Relaxed structures: F-43m TmNiSb(110) on P63/mmc MoTe2(0001)

4 cells of TmNiSb(110) on 10 of MoTe2(0001), with [001] along [1-100]; the film is strained by +0.6% and −1.5% in the plane and +0.3% along its normal. The learned potential PET-MAD placed the film on the substrate, for up to three pairs of terminations. DFT then relaxed up to 6 Å on each side of the interface, with the rest of the substrate held and the rest of the film rigid, and the same atoms of each slab alone.

The interface (40 Mo, 40 Ni, 40 Sb, 80 Te and 40 Tm atoms), relaxed in r2SCAN+rVV10:
240
Lattice="0 6.1415 0 -17.7291 0 0 0 0 61.44" pbc="T T F"
Te -15.961 1.024 6.826
Te -12.415 1.024 6.826
Te -8.87 1.024 6.826
Te -5.324 1.024 6.826
Te -1.778 1.024 6.826
Te -14.188 4.094 6.826
Te -10.642 4.094 6.826
Te -7.097 4.094 6.826
Te -3.551 4.094 6.826
Te -0.005 4.094 6.826
Mo -14.19 2.048 8.616
Mo -10.644 2.048 8.616
Mo -7.099 2.048 8.616
Mo -3.553 2.048 8.616
Mo -0.007 2.048 8.616
Mo -15.963 5.119 8.616
Mo -12.417 5.119 8.616
Mo -8.871 5.119 8.616
Mo -5.326 5.119 8.616
Mo -1.78 5.119 8.616
Te -15.962 1.024 10.41
Te -12.416 1.024 10.41
Te -8.87 1.024 10.41
Te -5.325 1.024 10.41
Te -1.779 1.024 10.41
Te -14.189 4.094 10.41
Te -10.643 4.094 10.41
Te -7.098 4.094 10.41
Te -3.552 4.094 10.41
Te -0.006 4.094 10.41
Te -14.183 2.047 13.888
Te -10.637 2.047 13.888
Te -7.092 2.047 13.888
Te -3.546 2.047 13.888
Te 0 2.047 13.888
Te -15.956 5.118 13.888
Te -12.41 5.118 13.888
Te -8.865 5.118 13.888
Te -5.319 5.118 13.888
Te -1.773 5.118 13.888
Mo -15.956 1.024 15.683
Mo -12.41 1.024 15.683
Mo -8.865 1.024 15.683
Mo -5.319 1.024 15.683
Mo -1.773 1.024 15.683
Mo -14.183 4.094 15.683
Mo -10.637 4.094 15.683
Mo -7.092 4.094 15.683
Mo -3.546 4.094 15.683
Mo 0 4.094 15.683
Te -14.183 2.047 17.478
Te -10.637 2.047 17.478
Te -7.092 2.047 17.478
Te -3.546 2.047 17.478
Te 0 2.047 17.478
Te -15.956 5.118 17.478
Te -12.41 5.118 17.478
Te -8.865 5.118 17.478
Te -5.319 5.118 17.478
Te -1.773 5.118 17.478
Te -15.956 1.024 21.007
Te -12.41 1.024 21.007
Te -8.865 1.024 21.007
Te -5.319 1.024 21.007
Te -1.773 1.024 21.007
Te -14.183 4.094 21.007
Te -10.637 4.094 21.007
Te -7.092 4.094 21.007
Te -3.546 4.094 21.007
Te 0 4.094 21.007
Mo -14.183 2.047 22.803
Mo -10.637 2.047 22.803
Mo -7.092 2.047 22.803
Mo -3.546 2.047 22.803
Mo 0 2.047 22.803
Mo -15.956 5.118 22.803
Mo -12.41 5.118 22.803
Mo -8.865 5.118 22.803
Mo -5.319 5.118 22.803
Mo -1.773 5.118 22.803
Te -15.956 1.024 24.598
Te -12.41 1.024 24.598
Te -8.865 1.024 24.598
Te -5.319 1.024 24.598
Te -1.773 1.024 24.598
Te -14.183 4.094 24.598
Te -10.637 4.094 24.598
Te -7.092 4.094 24.598
Te -3.546 4.094 24.598
Te 0 4.094 24.598
Te -17.681 2.103 28.028
Te -3.564 2.102 28.026
Te -1.758 5.114 27.971
Te -14.125 2.139 28.099
Te -7.119 2.138 28.098
Te -15.889 5.143 28.087
Te -5.357 5.14 28.084
Te -10.622 2.111 28.151
Te -12.354 5.212 28.318
Te -8.89 5.211 28.314
Mo -1.757 0.998 29.733
Mo -15.905 1.078 29.827
Mo -5.339 1.073 29.824
Mo -3.502 4.171 29.841
Mo -0.015 4.171 29.843
Mo -12.411 1.278 30.015
Mo -8.833 1.272 30.013
Mo -14.238 4.081 29.986
Mo -7.008 4.083 29.983
Mo -10.619 3.98 30.067
Te -3.468 2.046 31.523
Te -0.05 2.047 31.527
Te -16.01 5.22 31.665
Te -12.422 5.224 31.671
Te -8.82 5.224 31.674
Te -5.234 5.218 31.665
Te -1.759 5.195 31.659
Te -6.888 2.074 31.846
Te -14.353 2.074 31.85
Te -10.618 2.05 31.963
Tm -17.218 0.531 34.342
Tm -3.996 0.531 34.341
Tm -12.782 0.494 34.355
Tm -8.435 0.494 34.356
Ni -14.975 2.145 34.395
Ni -6.242 2.145 34.393
Ni -10.609 2.121 34.467
Ni -1.742 2.173 34.629
Sb -17.26 3.604 34.586
Sb -3.954 3.603 34.583
Sb -12.796 3.57 34.68
Sb -8.421 3.571 34.679
Sb -15.025 0.61 36.596
Sb -10.607 0.616 36.638
Sb -6.189 0.609 36.595
Sb -1.742 0.576 36.608
Tm -15.047 3.684 36.674
Tm -10.607 3.702 36.732
Tm -6.167 3.682 36.672
Tm -1.743 3.674 36.694
Ni -17.247 5.269 36.669
Ni -12.823 5.271 36.705
Ni -8.391 5.271 36.705
Ni -3.967 5.268 36.667
Tm -17.253 0.65 38.845
Tm -3.96 0.649 38.845
Tm -12.827 0.656 38.862
Tm -8.386 0.656 38.861
Ni -15.039 2.163 38.866
Ni -10.606 2.16 38.884
Ni -6.174 2.163 38.865
Ni -1.742 2.154 38.879
Sb -17.251 3.717 38.885
Sb -12.832 3.72 38.893
Sb -8.381 3.72 38.892
Sb -3.962 3.716 38.884
Sb -15.039 0.64 41.068
Sb -10.606 0.64 41.068
Sb -6.174 0.64 41.068
Sb -1.742 0.64 41.068
Tm -15.039 3.711 41.068
Tm -10.606 3.711 41.068
Tm -6.174 3.711 41.068
Tm -1.742 3.711 41.068
Ni -17.255 5.246 41.068
Ni -12.822 5.246 41.068
Ni -8.39 5.246 41.068
Ni -3.958 5.246 41.068
Tm -17.255 0.64 43.279
Tm -12.822 0.64 43.279
Tm -8.39 0.64 43.279
Tm -3.958 0.64 43.279
Ni -15.039 2.175 43.279
Ni -10.606 2.175 43.279
Ni -6.174 2.175 43.279
Ni -1.742 2.175 43.279
Sb -17.255 3.711 43.279
Sb -12.822 3.711 43.279
Sb -8.39 3.711 43.279
Sb -3.958 3.711 43.279
Sb -15.039 0.64 45.489
Sb -10.606 0.64 45.489
Sb -6.174 0.64 45.489
Sb -1.742 0.64 45.489
Tm -15.039 3.711 45.489
Tm -10.606 3.711 45.489
Tm -6.174 3.711 45.489
Tm -1.742 3.711 45.489
Ni -17.255 5.246 45.489
Ni -12.822 5.246 45.489
Ni -8.39 5.246 45.489
Ni -3.958 5.246 45.489
Tm -17.255 0.64 47.7
Tm -12.822 0.64 47.7
Tm -8.39 0.64 47.7
Tm -3.958 0.64 47.7
Ni -15.039 2.175 47.7
Ni -10.606 2.175 47.7
Ni -6.174 2.175 47.7
Ni -1.742 2.175 47.7
Sb -17.255 3.711 47.7
Sb -12.822 3.711 47.7
Sb -8.39 3.711 47.7
Sb -3.958 3.711 47.7
Sb -15.039 0.64 49.911
Sb -10.606 0.64 49.911
Sb -6.174 0.64 49.911
Sb -1.742 0.64 49.911
Tm -15.039 3.711 49.911
Tm -10.606 3.711 49.911
Tm -6.174 3.711 49.911
Tm -1.742 3.711 49.911
Ni -17.255 5.246 49.911
Ni -12.822 5.246 49.911
Ni -8.39 5.246 49.911
Ni -3.958 5.246 49.911
Tm -17.255 0.638 52.156
Tm -12.822 0.638 52.156
Tm -8.39 0.638 52.156
Tm -3.958 0.638 52.156
Ni -15.039 2.202 52.161
Ni -10.607 2.202 52.161
Ni -6.175 2.202 52.161
Ni -1.742 2.202 52.161
Sb -17.257 3.7 52.182
Sb -12.824 3.7 52.182
Sb -8.392 3.7 52.182
Sb -3.96 3.7 52.182
Ni -17.258 5.327 54.249
Ni -12.826 5.327 54.249
Ni -8.393 5.327 54.249
Ni -3.961 5.327 54.249
Tm -15.041 3.662 54.437
Tm -10.609 3.662 54.437
Tm -6.177 3.662 54.437
Tm -1.745 3.662 54.437
Sb -15.039 0.588 54.492
Sb -10.607 0.588 54.492
Sb -6.174 0.588 54.492
Sb -1.742 0.588 54.492

The strained slab of F-43m TmNiSb(110) alone (40 Ni, 40 Sb and 40 Tm atoms), relaxed in r2SCAN+rVV10:
120
Lattice="0 6.1415 0 -17.7291 0 0 0 0 33.6" pbc="T T F"
Sb -17.247 3.741 6.777
Sb -12.815 3.741 6.777
Sb -8.383 3.741 6.777
Sb -3.95 3.741 6.777
Tm -17.247 0.677 6.922
Tm -12.815 0.677 6.922
Tm -8.383 0.677 6.922
Tm -3.95 0.676 6.922
Ni -15.031 2.245 7.069
Ni -10.598 2.245 7.069
Ni -6.166 2.245 7.069
Ni -1.734 2.245 7.069
Sb -15.031 0.651 9.084
Sb -10.598 0.651 9.084
Sb -6.166 0.651 9.084
Sb -1.734 0.651 9.084
Tm -15.031 3.738 9.071
Tm -10.598 3.738 9.071
Tm -6.166 3.738 9.071
Tm -1.734 3.738 9.071
Ni -17.247 5.33 9.1
Ni -12.815 5.33 9.1
Ni -8.383 5.33 9.1
Ni -3.95 5.33 9.1
Tm -17.247 0.681 11.294
Tm -12.815 0.681 11.294
Tm -8.382 0.681 11.294
Tm -3.95 0.681 11.294
Ni -15.031 2.201 11.301
Ni -10.598 2.201 11.301
Ni -6.166 2.201 11.301
Ni -1.734 2.201 11.301
Sb -17.247 3.746 11.293
Sb -12.815 3.746 11.294
Sb -8.382 3.746 11.294
Sb -3.95 3.746 11.293
Sb -15.03 0.67 13.499
Sb -10.598 0.67 13.499
Sb -6.166 0.67 13.499
Sb -1.734 0.67 13.499
Tm -15.03 3.741 13.499
Tm -10.598 3.741 13.499
Tm -6.166 3.741 13.499
Tm -1.734 3.741 13.499
Ni -17.247 5.276 13.499
Ni -12.814 5.276 13.499
Ni -8.382 5.276 13.499
Ni -3.95 5.276 13.499
Tm -17.247 0.67 15.71
Tm -12.814 0.67 15.71
Tm -8.382 0.67 15.71
Tm -3.95 0.67 15.71
Ni -15.03 2.206 15.71
Ni -10.598 2.206 15.71
Ni -6.166 2.206 15.71
Ni -1.734 2.206 15.71
Sb -17.247 3.741 15.71
Sb -12.814 3.741 15.71
Sb -8.382 3.741 15.71
Sb -3.95 3.741 15.71
Sb -15.03 0.67 17.921
Sb -10.598 0.67 17.921
Sb -6.166 0.67 17.921
Sb -1.734 0.67 17.921
Tm -15.03 3.741 17.921
Tm -10.598 3.741 17.921
Tm -6.166 3.741 17.921
Tm -1.734 3.741 17.921
Ni -17.247 5.276 17.921
Ni -12.814 5.276 17.921
Ni -8.382 5.276 17.921
Ni -3.95 5.276 17.921
Tm -17.247 0.67 20.131
Tm -12.814 0.67 20.131
Tm -8.382 0.67 20.131
Tm -3.95 0.67 20.131
Ni -15.03 2.206 20.131
Ni -10.598 2.206 20.131
Ni -6.166 2.206 20.131
Ni -1.734 2.206 20.131
Sb -17.247 3.741 20.131
Sb -12.814 3.741 20.131
Sb -8.382 3.741 20.131
Sb -3.95 3.741 20.131
Sb -15.03 0.67 22.342
Sb -10.598 0.67 22.342
Sb -6.166 0.67 22.342
Sb -1.734 0.67 22.342
Tm -15.03 3.741 22.342
Tm -10.598 3.741 22.342
Tm -6.166 3.741 22.342
Tm -1.734 3.741 22.342
Ni -17.247 5.276 22.342
Ni -12.814 5.276 22.342
Ni -8.382 5.276 22.342
Ni -3.95 5.276 22.342
Tm -17.247 0.669 24.587
Tm -12.814 0.669 24.587
Tm -8.382 0.669 24.587
Tm -3.95 0.669 24.587
Ni -15.031 2.233 24.592
Ni -10.599 2.233 24.592
Ni -6.167 2.233 24.592
Ni -1.734 2.233 24.592
Sb -17.249 3.731 24.613
Sb -12.816 3.731 24.613
Sb -8.384 3.731 24.613
Sb -3.952 3.731 24.613
Ni -17.25 5.358 26.68
Ni -12.818 5.358 26.68
Ni -8.385 5.358 26.68
Ni -3.953 5.358 26.68
Sb -15.031 0.618 26.923
Sb -10.598 0.618 26.923
Sb -6.166 0.618 26.923
Sb -1.734 0.618 26.923
Tm -15.033 3.692 26.868
Tm -10.601 3.692 26.868
Tm -6.169 3.692 26.868
Tm -1.737 3.692 26.868
